Relaxed surfaces of CrZr3Hf12C16 (Im-3m)

Miller indices refer to the conventional cell with roughly a = 9.2 Å. A slab's termination, or an adsorbate's site, needn't be the most stable one. Unless it was free, the lattice is the bulk crystal's, which may come from another functional.

A (110) slab (32 C, 2 Cr, 24 Hf and 6 Zr atoms, net moment 2 μB), relaxed in r2SCAN with the first 24 atoms held:
64
Lattice="8.0251 0 0 -2.675 7.5661 0 0 0 28.1164" pbc="T T F"
Hf 0 0 12.391
C 4.013 0 12.414
C 1.338 1.892 12.414
Zr 5.35 1.892 12.414
C -1.338 3.783 12.414
Hf 2.675 3.783 12.437
Zr 0 5.675 12.414
C 4.013 5.675 12.414
C 6.688 0.946 14.052
Hf 2.675 0.966 14.064
Hf 0.019 2.844 14.064
C 3.991 2.853 14.079
C 1.359 4.713 14.079
Hf 5.331 4.722 14.064
C -1.338 6.62 14.052
Hf 2.675 6.6 14.064
Zr 0 0 15.691
C 4.013 0 15.691
C 1.359 1.922 15.691
Hf 5.331 1.905 15.691
C -1.338 3.783 15.691
Cr 2.675 3.783 15.691
C 3.991 5.644 15.691
Hf 0.019 5.661 15.691
C 1.413 4.676 7.553
Hf 0.038 2.801 7.679
Hf 2.722 6.596 7.679
C 6.823 0.85 7.761
C 1.222 1.911 9.15
C -1.283 3.712 9.071
Hf 0.169 5.555 9.106
C 3.956 5.777 9.15
C 1.423 7.538 9.071
Cr 7.667 0.253 9.229
Hf 5.38 1.871 9.218
Zr 2.648 3.802 9.17
C -1.534 6.759 9.282
Hf 2.672 0.949 10.652
C 4.025 2.829 10.688
Hf 5.346 4.73 10.652
C -1.361 6.637 10.672
C 6.659 0.966 10.757
Hf 0.005 2.836 10.844
C 1.381 4.698 10.776
Hf 2.678 6.616 10.844
Hf 2.677 0.966 17.247
Hf 5.332 4.72 17.247
C 3.99 2.853 17.294
C 6.717 0.925 17.446
Hf 0.014 2.841 17.375
C 1.305 4.752 17.421
C -1.333 6.617 17.369
Hf 2.676 6.606 17.375
Hf 2.726 3.747 18.821
Zr 5.282 1.94 18.883
Zr -0.04 5.703 18.889
Hf -2.627 7.532 18.863
C 3.924 0.059 19.045
C 1.386 1.856 19.003
C 6.603 3.847 19.045
C 4.062 5.641 19.003
Hf 2.724 1.094 20.433
C 3.965 2.871 20.445
Hf 5.227 4.633 20.433

A (110) slab (32 C, 2 Cr, 24 Hf and 6 Zr atoms, net moment 1.5 μB), relaxed in r2SCAN with the first 32 atoms held:
64
Lattice="8.0251 0 0 -2.675 7.5661 0 0 0 26.4935" pbc="T T F"
Hf 0 0 10.753
C 4.013 0 10.776
C 1.338 1.892 10.776
Zr 5.35 1.892 10.776
C -1.338 3.783 10.776
Hf 2.675 3.783 10.799
Zr 0 5.675 10.776
C 4.013 5.675 10.776
C 6.688 0.946 12.414
Hf 2.675 0.966 12.426
Hf 0.019 2.844 12.426
C 3.991 2.853 12.441
C 1.359 4.713 12.441
Hf 5.331 4.722 12.426
C -1.338 6.62 12.414
Hf 2.675 6.6 12.426
Zr 0 0 14.052
C 4.013 0 14.052
C 1.359 1.922 14.052
Hf 5.331 1.905 14.052
C -1.338 3.783 14.052
Cr 2.675 3.783 14.052
C 3.991 5.644 14.052
Hf 0.019 5.661 14.052
C 6.688 0.946 15.691
Hf 2.675 0.966 15.679
Hf 0.019 2.844 15.679
C 3.991 2.853 15.664
C 1.359 4.713 15.664
Hf 5.331 4.722 15.679
C -1.338 6.62 15.691
Hf 2.675 6.6 15.679
C 1.071 1.515 7.541
Zr 2.675 3.783 7.529
C 4.279 6.052 7.541
C 4.013 0 7.558
Hf 5.429 1.836 7.572
C -1.338 3.783 7.558
Hf -0.079 5.73 7.572
Cr 0 0 7.954
C 3.977 2.863 8.938
C 1.373 4.704 8.938
Hf 2.668 0.922 9.083
C 6.674 0.955 9.119
Hf -0.02 2.823 9.083
Hf 5.37 4.743 9.083
C -1.324 6.611 9.119
Hf 2.682 6.644 9.083
Hf 0 0 17.377
C 4.013 0 17.45
C 1.339 1.894 17.414
Zr 5.346 1.895 17.382
C -1.338 3.783 17.45
Hf 2.675 3.783 17.35
Zr 0.005 5.671 17.382
C 4.011 5.672 17.414
Hf 2.664 0.948 18.859
C 6.699 0.938 18.932
Hf 0.006 2.828 18.859
C 3.979 2.861 18.948
C 1.371 4.705 18.948
Hf 5.344 4.738 18.859
C -1.349 6.629 18.932
Hf 2.686 6.618 18.859
